Relaxed structures from a DFT study of the etch step (*Ge)2(*GeH)GeH + HF(g) + HF(g) → (*Ge)2(*GeH)GeF + HF(g) + H2(g) (HF replacing H, with a second HF as the proton's relay) on Ge(100)-(2×1), with one H on each dimer atom

They can include metastable forms, forms that only their symmetry keeps from distorting, and reference structures, such as a clean host or a free molecule. Many lattices were held, and may come from another functional. Learned potentials proposed many of the starting structures, and made any amorphous part.

A slab (2 F, 56 Ge and 26 H atoms), relaxed in r2SCAN+rVV10 with the first 32 atoms held:
84
Lattice="11.3135 0 0 0 11.3135 0 0 0 27.5" pbc="T T F"
H 3.677 0.849 6.007
H 9.331 0.846 6
H 4.808 1.98 6.007
H 10.467 1.982 6
H 0.846 3.674 6
H 6.505 3.677 6.007
H 1.982 4.811 6
H 7.637 4.808 6.007
H 3.674 6.503 6
H 9.334 6.505 6.007
H 4.811 7.639 6
H 10.465 7.637 6.007
H 0.849 9.334 6.007
H 6.503 9.331 6
H 1.98 10.465 6.007
H 7.639 10.467 6
Ge 2.828 0 6.937
Ge 8.485 0 6.937
Ge 0 2.828 6.937
Ge 5.657 2.828 6.937
Ge 2.828 5.657 6.937
Ge 8.485 5.657 6.937
Ge 0 8.485 6.937
Ge 5.657 8.485 6.937
Ge 1.414 1.414 8.352
Ge 7.071 1.414 8.352
Ge 4.243 4.243 8.352
Ge 9.899 4.243 8.352
Ge 1.414 7.071 8.352
Ge 7.071 7.071 8.352
Ge 4.243 9.899 8.352
Ge 9.899 9.899 8.352
Ge 11.291 0.021 9.762
Ge 8.506 2.807 9.765
Ge 2.808 2.852 9.762
Ge 0.023 5.635 9.761
Ge 5.635 5.679 9.764
Ge 2.849 8.464 9.767
Ge 8.464 8.504 9.764
Ge 5.68 11.288 9.762
Ge 4.241 1.41 11.089
Ge 7.071 4.245 11.098
Ge 9.901 7.068 11.095
Ge 1.41 9.899 11.097
Ge 9.899 1.411 11.262
Ge 1.419 4.248 11.261
Ge 4.247 7.073 11.268
Ge 7.066 9.891 11.264
Ge 5.658 2.82 12.456
Ge 8.483 5.663 12.467
Ge 0 8.48 12.465
Ge 2.832 11.311 12.46
Ge 0.006 2.831 12.714
Ge 2.829 5.667 12.733
Ge 5.65 8.487 12.745
Ge 8.483 11.301 12.718
Ge 1.496 1.342 14.009
Ge 6.984 1.472 14.011
Ge 4.314 4.148 14.015
Ge 9.838 4.329 14.009
Ge 7.166 7.01 14.042
Ge 1.336 7.159 14.039
Ge 9.974 9.814 14.019
Ge 4.155 9.985 14.037
Ge 6.24 5.073 15.219
Ge 5.126 0.526 15.298
Ge 3.357 2.292 15.289
Ge 7.999 3.312 15.255
Ge 10.789 6.185 15.296
Ge 9.027 7.959 15.311
Ge 2.276 9.046 15.289
Ge 0.513 10.804 15.269
F 5.624 8.607 16.55
H 5.512 0.167 16.747
H 2.969 2.695 16.732
H 8.341 2.97 16.723
H 5.935 5.342 16.737
H 11.171 5.786 16.74
H 0.131 11.19 16.718
H 8.648 8.342 16.756
H 2.614 8.713 16.757
H 4.97 8.027 16.899
H 4.711 6.03 17.091
F 4.067 6.687 17.338

A slab (2 F, 56 Ge and 26 H atoms), relaxed in r2SCAN+rVV10 with the first 32 atoms held:
84
Lattice="11.3135 0 0 0 11.3135 0 0 0 27.5" pbc="T T F"
H 3.677 0.849 6.007
H 9.331 0.846 6
H 4.808 1.98 6.007
H 10.467 1.982 6
H 0.846 3.674 6
H 6.505 3.677 6.007
H 1.982 4.811 6
H 7.637 4.808 6.007
H 3.674 6.503 6
H 9.334 6.505 6.007
H 4.811 7.639 6
H 10.465 7.637 6.007
H 0.849 9.334 6.007
H 6.503 9.331 6
H 1.98 10.465 6.007
H 7.639 10.467 6
Ge 2.828 0 6.937
Ge 8.485 0 6.937
Ge 0 2.828 6.937
Ge 5.657 2.828 6.937
Ge 2.828 5.657 6.937
Ge 8.485 5.657 6.937
Ge 0 8.485 6.937
Ge 5.657 8.485 6.937
Ge 1.414 1.414 8.352
Ge 7.071 1.414 8.352
Ge 4.243 4.243 8.352
Ge 9.899 4.243 8.352
Ge 1.414 7.071 8.352
Ge 7.071 7.071 8.352
Ge 4.243 9.899 8.352
Ge 9.899 9.899 8.352
Ge 11.291 0.022 9.763
Ge 8.509 2.806 9.764
Ge 2.805 2.854 9.764
Ge 0.019 5.636 9.759
Ge 5.632 5.683 9.761
Ge 2.849 8.466 9.765
Ge 8.464 8.506 9.765
Ge 5.677 11.295 9.759
Ge 4.242 1.416 11.09
Ge 7.072 4.248 11.09
Ge 9.906 7.075 11.098
Ge 1.414 9.902 11.097
Ge 9.9 1.414 11.265
Ge 1.409 4.248 11.259
Ge 4.242 7.072 11.264
Ge 7.071 9.907 11.257
Ge 2.829 0.004 12.461
Ge 5.659 2.831 12.453
Ge 8.488 5.659 12.463
Ge 0.011 8.483 12.47
Ge 0.005 2.83 12.726
Ge 2.813 5.67 12.723
Ge 5.649 8.505 12.718
Ge 8.486 11.31 12.729
Ge 1.497 1.335 14.022
Ge 6.987 1.492 14.018
Ge 4.28 4.147 13.997
Ge 9.835 4.333 14.022
Ge 7.174 7.045 14.013
Ge 1.344 7.161 14.044
Ge 9.989 9.823 14.021
Ge 4.157 9.988 14.027
Ge 6.21 5.105 15.147
Ge 5.125 0.536 15.288
Ge 3.352 2.296 15.298
Ge 7.986 3.338 15.278
Ge 10.802 6.186 15.302
Ge 9.043 7.962 15.301
Ge 2.305 9.023 15.306
Ge 0.534 10.79 15.289
F 3.156 5.836 16.601
H 5.515 0.146 16.733
H 2.966 2.693 16.736
H 8.317 3.011 16.749
H 11.169 5.797 16.75
H 8.637 8.346 16.741
H 0.141 11.181 16.733
F 5.669 5.561 16.826
H 4.077 5.762 16.809
H 2.685 8.665 16.756
H 5.61 3.307 18.149
H 5.565 2.569 18.243

A slab (2 F, 56 Ge and 26 H atoms), relaxed in r2SCAN+rVV10 with the first 32 atoms held:
84
Lattice="11.3135 0 0 0 11.3135 0 0 0 27.5" pbc="T T F"
H 3.677 0.849 6.007
H 9.331 0.846 6
H 4.808 1.98 6.007
H 10.467 1.982 6
H 0.846 3.674 6
H 6.505 3.677 6.007
H 1.982 4.811 6
H 7.637 4.808 6.007
H 3.674 6.503 6
H 9.334 6.505 6.007
H 4.811 7.639 6
H 10.465 7.637 6.007
H 0.849 9.334 6.007
H 6.503 9.331 6
H 1.98 10.465 6.007
H 7.639 10.467 6
Ge 2.828 0 6.937
Ge 8.485 0 6.937
Ge 0 2.828 6.937
Ge 5.657 2.828 6.937
Ge 2.828 5.657 6.937
Ge 8.485 5.657 6.937
Ge 0 8.485 6.937
Ge 5.657 8.485 6.937
Ge 1.414 1.414 8.352
Ge 7.071 1.414 8.352
Ge 4.243 4.243 8.352
Ge 9.899 4.243 8.352
Ge 1.414 7.071 8.352
Ge 7.071 7.071 8.352
Ge 4.243 9.899 8.352
Ge 9.899 9.899 8.352
Ge 11.289 0.023 9.761
Ge 8.505 2.808 9.766
Ge 2.807 2.852 9.762
Ge 0.022 5.635 9.761
Ge 5.631 5.683 9.763
Ge 2.846 8.468 9.765
Ge 8.463 8.506 9.764
Ge 5.679 11.291 9.762
Ge 4.241 1.413 11.089
Ge 7.07 4.25 11.095
Ge 9.902 7.072 11.095
Ge 1.41 9.904 11.097
Ge 9.897 1.412 11.263
Ge 1.417 4.248 11.261
Ge 4.243 7.078 11.266
Ge 7.066 9.895 11.264
Ge 5.656 2.828 12.454
Ge 8.482 5.666 12.465
Ge 11.312 8.487 12.465
Ge 2.833 11.311 12.461
Ge 0.005 2.83 12.716
Ge 2.824 5.672 12.729
Ge 5.649 8.491 12.742
Ge 8.482 11.304 12.721
Ge 1.496 1.339 14.01
Ge 6.98 1.478 14.009
Ge 4.311 4.156 14.012
Ge 9.834 4.329 14.007
Ge 7.165 7.015 14.039
Ge 1.333 7.162 14.035
Ge 9.975 9.817 14.025
Ge 4.158 9.988 14.039
Ge 6.233 5.081 15.218
Ge 5.125 0.533 15.297
Ge 3.357 2.297 15.283
Ge 7.992 3.319 15.255
Ge 10.786 6.185 15.291
Ge 9.025 7.96 15.311
Ge 2.284 9.039 15.291
Ge 0.519 10.801 15.276
F 5.668 8.638 16.554
H 5.508 0.181 16.748
H 2.97 2.697 16.727
H 8.336 2.975 16.722
H 5.932 5.344 16.738
H 11.169 5.787 16.735
H 0.138 11.19 16.724
H 8.65 8.335 16.76
H 2.628 8.69 16.753
H 5.047 8.067 16.971
H 4.785 6.082 17.205
F 4.186 6.754 17.518

A slab (2 F, 56 Ge and 26 H atoms), relaxed in r2SCAN+rVV10 with the first 32 atoms held:
84
Lattice="11.3135 0 0 0 11.3135 0 0 0 27.5" pbc="T T F"
H 3.677 0.849 6.007
H 9.331 0.846 6
H 4.808 1.98 6.007
H 10.467 1.982 6
H 0.846 3.674 6
H 6.505 3.677 6.007
H 1.982 4.811 6
H 7.637 4.808 6.007
H 3.674 6.503 6
H 9.334 6.505 6.007
H 4.811 7.639 6
H 10.465 7.637 6.007
H 0.849 9.334 6.007
H 6.503 9.331 6
H 1.98 10.465 6.007
H 7.639 10.467 6
Ge 2.828 0 6.937
Ge 8.485 0 6.937
Ge 0 2.828 6.937
Ge 5.657 2.828 6.937
Ge 2.828 5.657 6.937
Ge 8.485 5.657 6.937
Ge 0 8.485 6.937
Ge 5.657 8.485 6.937
Ge 1.414 1.414 8.352
Ge 7.071 1.414 8.352
Ge 4.243 4.243 8.352
Ge 9.899 4.243 8.352
Ge 1.414 7.071 8.352
Ge 7.071 7.071 8.352
Ge 4.243 9.899 8.352
Ge 9.899 9.899 8.352
Ge 11.289 0.028 9.762
Ge 8.507 2.808 9.766
Ge 2.805 2.85 9.763
Ge 0.023 5.632 9.762
Ge 5.635 5.681 9.763
Ge 2.85 8.466 9.766
Ge 8.463 8.505 9.765
Ge 5.68 11.288 9.761
Ge 4.241 1.408 11.089
Ge 7.071 4.246 11.097
Ge 9.902 7.069 11.095
Ge 1.413 9.906 11.093
Ge 9.898 1.416 11.268
Ge 1.412 4.24 11.266
Ge 4.246 7.072 11.265
Ge 7.07 9.898 11.265
Ge 2.828 0.001 12.466
Ge 5.658 2.819 12.452
Ge 8.49 5.655 12.471
Ge 0.002 8.489 12.457
Ge 11.311 2.829 12.737
Ge 2.824 5.662 12.72
Ge 5.656 8.488 12.735
Ge 8.486 11.31 12.729
Ge 1.494 1.331 14.03
Ge 6.989 1.492 14.018
Ge 4.313 4.151 14
Ge 9.826 4.332 14.043
Ge 7.175 7.012 14.034
Ge 1.329 7.153 14.015
Ge 9.98 9.814 14.024
Ge 4.159 9.982 14.031
Ge 6.194 5.112 15.231
Ge 5.131 0.53 15.291
Ge 3.361 2.297 15.289
Ge 7.965 3.341 15.292
Ge 10.804 6.189 15.306
Ge 9.039 7.957 15.316
Ge 2.295 9.01 15.288
Ge 0.528 10.781 15.292
H 5.516 0.154 16.74
H 2.989 2.698 16.736
H 8.304 2.947 16.745
H 5.718 5.518 16.668
H 11.243 5.814 16.734
H 2.677 8.623 16.735
H 0.146 11.162 16.741
H 8.647 8.367 16.75
F 8.786 5.602 17.773
H 6.164 4.812 17.947
H 8.103 5.183 18.264
F 6.629 4.549 18.728

A slab (2 F, 56 Ge and 26 H atoms), relaxed in r2SCAN+rVV10 with the first 32 atoms held:
84
Lattice="11.3135 0 0 0 11.3135 0 0 0 27.5" pbc="T T F"
H 3.677 0.849 6.007
H 9.331 0.846 6
H 4.808 1.98 6.007
H 10.467 1.982 6
H 0.846 3.674 6
H 6.505 3.677 6.007
H 1.982 4.811 6
H 7.637 4.808 6.007
H 3.674 6.503 6
H 9.334 6.505 6.007
H 4.811 7.639 6
H 10.465 7.637 6.007
H 0.849 9.334 6.007
H 6.503 9.331 6
H 1.98 10.465 6.007
H 7.639 10.467 6
Ge 2.828 0 6.937
Ge 8.485 0 6.937
Ge 0 2.828 6.937
Ge 5.657 2.828 6.937
Ge 2.828 5.657 6.937
Ge 8.485 5.657 6.937
Ge 0 8.485 6.937
Ge 5.657 8.485 6.937
Ge 1.414 1.414 8.352
Ge 7.071 1.414 8.352
Ge 4.243 4.243 8.352
Ge 9.899 4.243 8.352
Ge 1.414 7.071 8.352
Ge 7.071 7.071 8.352
Ge 4.243 9.899 8.352
Ge 9.899 9.899 8.352
Ge 11.294 0.023 9.763
Ge 8.512 2.806 9.761
Ge 2.807 2.852 9.763
Ge 0.024 5.634 9.761
Ge 5.634 5.681 9.761
Ge 2.85 8.466 9.763
Ge 8.467 8.505 9.763
Ge 5.682 11.289 9.759
Ge 4.244 1.409 11.086
Ge 7.078 4.248 11.085
Ge 9.908 7.074 11.094
Ge 1.419 9.905 11.094
Ge 9.91 1.422 11.264
Ge 1.419 4.249 11.264
Ge 4.243 7.073 11.262
Ge 7.078 9.904 11.26
Ge 5.669 2.82 12.44
Ge 2.832 0.005 12.463
Ge 8.495 5.657 12.458
Ge 0.013 8.486 12.461
Ge 8.498 0.003 12.72
Ge 0.009 2.836 12.731
Ge 2.829 5.666 12.729
Ge 5.654 8.497 12.719
Ge 1.505 1.342 14.025
Ge 6.995 1.492 14.01
Ge 4.322 4.144 13.989
Ge 9.832 4.336 14.028
Ge 7.167 7.016 14.004
Ge 1.339 7.159 14.036
Ge 9.994 9.828 14.015
Ge 4.163 9.984 14.024
Ge 6.209 5.114 15.21
Ge 5.139 0.53 15.282
Ge 3.374 2.297 15.288
Ge 7.973 3.345 15.278
Ge 10.787 6.199 15.3
Ge 9.025 7.97 15.281
Ge 2.299 9.026 15.294
Ge 0.536 10.796 15.286
H 5.527 0.151 16.73
H 3.009 2.691 16.734
H 8.308 2.993 16.744
H 5.795 5.489 16.678
H 4.195 5.702 16.735
H 8.623 8.352 16.725
H 2.675 8.673 16.749
H 0.145 11.175 16.732
H 11.15 5.821 16.75
F 3.274 5.911 16.788
H 2.196 4.926 17.688
F 1.594 4.38 18.146

A slab (2 F, 56 Ge and 26 H atoms), relaxed in r2SCAN+rVV10 with the first 32 atoms held:
84
Lattice="11.3135 0 0 0 11.3135 0 0 0 27.5" pbc="T T F"
H 3.677 0.849 6.007
H 9.331 0.846 6
H 4.808 1.98 6.007
H 10.467 1.982 6
H 0.846 3.674 6
H 6.505 3.677 6.007
H 1.982 4.811 6
H 7.637 4.808 6.007
H 3.674 6.503 6
H 9.334 6.505 6.007
H 4.811 7.639 6
H 10.465 7.637 6.007
H 0.849 9.334 6.007
H 6.503 9.331 6
H 1.98 10.465 6.007
H 7.639 10.467 6
Ge 2.828 0 6.937
Ge 8.485 0 6.937
Ge 0 2.828 6.937
Ge 5.657 2.828 6.937
Ge 2.828 5.657 6.937
Ge 8.485 5.657 6.937
Ge 0 8.485 6.937
Ge 5.657 8.485 6.937
Ge 1.414 1.414 8.352
Ge 7.071 1.414 8.352
Ge 4.243 4.243 8.352
Ge 9.899 4.243 8.352
Ge 1.414 7.071 8.352
Ge 7.071 7.071 8.352
Ge 4.243 9.899 8.352
Ge 9.899 9.899 8.352
Ge 11.289 0.024 9.76
Ge 8.505 2.809 9.765
Ge 2.806 2.853 9.762
Ge 0.019 5.637 9.764
Ge 5.631 5.684 9.762
Ge 2.848 8.467 9.766
Ge 8.462 8.506 9.764
Ge 5.679 11.29 9.763
Ge 4.238 1.412 11.089
Ge 7.069 4.25 11.093
Ge 9.899 7.074 11.097
Ge 1.412 9.907 11.094
Ge 9.899 1.416 11.262
Ge 1.414 4.246 11.261
Ge 4.245 7.079 11.266
Ge 7.067 9.895 11.265
Ge 2.829 0.001 12.464
Ge 5.655 2.828 12.451
Ge 8.477 5.668 12.467
Ge 11.312 8.493 12.461
Ge 0.004 2.829 12.722
Ge 2.823 5.67 12.722
Ge 5.649 8.494 12.745
Ge 8.485 11.308 12.721
Ge 1.493 1.337 14.02
Ge 6.981 1.482 14.008
Ge 4.305 4.154 14.006
Ge 9.831 4.332 14.006
Ge 7.163 7.018 14.043
Ge 1.333 7.164 14.023
Ge 9.978 9.82 14.025
Ge 4.158 9.992 14.038
Ge 6.218 5.087 15.216
Ge 5.125 0.538 15.297
Ge 3.356 2.299 15.287
Ge 7.986 3.328 15.255
Ge 10.791 6.187 15.282
Ge 9.03 7.96 15.308
Ge 2.291 9.03 15.29
Ge 0.522 10.793 15.286
F 5.78 8.738 16.465
H 5.51 0.193 16.749
H 2.973 2.704 16.73
H 8.329 2.981 16.723
H 5.891 5.336 16.732
H 11.179 5.791 16.726
H 2.652 8.653 16.744
H 0.139 11.177 16.734
H 8.664 8.334 16.759
H 5.262 8.19 17.032
H 4.977 6.232 17.381
F 4.518 6.953 17.801
